Relaxed crystal structures

ZnMoO3 (C2/c), relaxed in r2SCAN+U:
{"group": "C2/c", "cell": {"a": 9.144, "b": 5.219, "c": 5.614, "beta": 123.64}, "sites": [["Zn", "4e", 0, 0.2465, 0.25], ["Mo", "4c", 0.25, 0.25, 0], ["O", "4e", 0, 0.6138, 0.25], ["O", "8f", 0.1808, 0.0625, 0.2512]]}

LiMo2O4 (Cc), relaxed in r2SCAN+U:
{"group": "Cc", "cell": {"a": 8.701, "b": 8.674, "c": 6.09, "beta": 133.53}, "sites": [["Li", "4a", 0, 0.119, 0], ["Mo", "4a", 0.0014, 0.4966, 0.2562], ["Mo", "4a", 0.2431, 0.2533, 0.7432], ["O", "4a", 0.2372, 0.4873, 0.7392], ["O", "4a", 0.2663, 0.0211, 0.7765], ["O", "4a", 0.4871, 0.2488, 0.766], ["O", "4a", 0.4995, 0.2427, 0.2219]]}

ZnMo4O8 (C2), relaxed in r2SCAN+U:
{"group": "C2", "cell": {"a": 8.632, "b": 8.779, "c": 6.177, "beta": 133.87}, "sites": [["Zn", "2a", 0, 0.3796, 0], ["Mo", "4c", -0.0038, 1.0026, 0.7463], ["Mo", "4c", 0.2528, 0.2526, 0.7506], ["O", "4c", 0.0031, 0.2502, 0.7368], ["O", "4c", 0.2442, 0.015, 0.7402], ["O", "4c", 0.9969, 0.7649, 0.7822], ["O", "4c", 0.7767, 0.9757, 0.7878]]}

Fe2MoO6 (I41md), relaxed in r2SCAN+U:
{"group": "I4_1md", "cell": {"a": 6.55, "c": 18.049}, "sites": [["Mo", "4a", 0, 0, 0], ["Fe", "4a", 0, 0, 0.1752], ["Mo", "4a", 0, 0, 0.3423], ["Fe", "4a", 0, 0, 0.513], ["Fe", "4a", 0, 0, 0.6676], ["Fe", "4a", 0, 0, 0.834], ["O", "8b", 0, 0.29, 0.005], ["O", "8b", 0, 0.3016, 0.1787], ["O", "8b", 0, 0.3029, 0.3376], ["O", "8b", 0, 0.3072, 0.5112], ["O", "8b", 0, 0.3078, 0.6676], ["O", "8b", 0, 0.2942, 0.84]]}

Fe2MoO6 (Cc), relaxed in r2SCAN+U:
{"group": "Cc", "cell": {"a": 9.292, "b": 9.31, "c": 10.15, "beta": 117.16}, "sites": [["Mo", "4a", 0.981, 0.8543, 0], ["Mo", "4a", 0.3276, 0.8956, 0.688], ["Fe", "4a", 0.1533, 0.8794, 0.3572], ["Fe", "4a", 0.5099, 0.8715, 0.0275], ["Fe", "4a", 0.6701, 0.8741, 0.3356], ["Fe", "4a", 0.8353, 0.8803, 0.6678], ["O", "4a", 0.8563, 0.0172, 0.0087], ["O", "4a", 0.145, 0.7284, 0.0099], ["O", "4a", 0.0183, 0.033, 0.3588], ["O", "4a", 0.3166, 0.7323, 0.3534], ["O", "4a", 0.1839, 0.0277, 0.6837], ["O", "4a", 0.4872, 0.7183, 0.6741], ["O", "4a", 0.3518, 0.0296, 0.0257], ["O", "4a", 0.6612, 0.7204, 0.0276], ["O", "4a", 0.5135, 0.031, 0.3365], ["O", "4a", 0.8226, 0.7226, 0.3363], ["O", "4a", 0.6872, 0.0213, 0.6783], ["O", "4a", 0.9831, 0.7265, 0.6816]]}
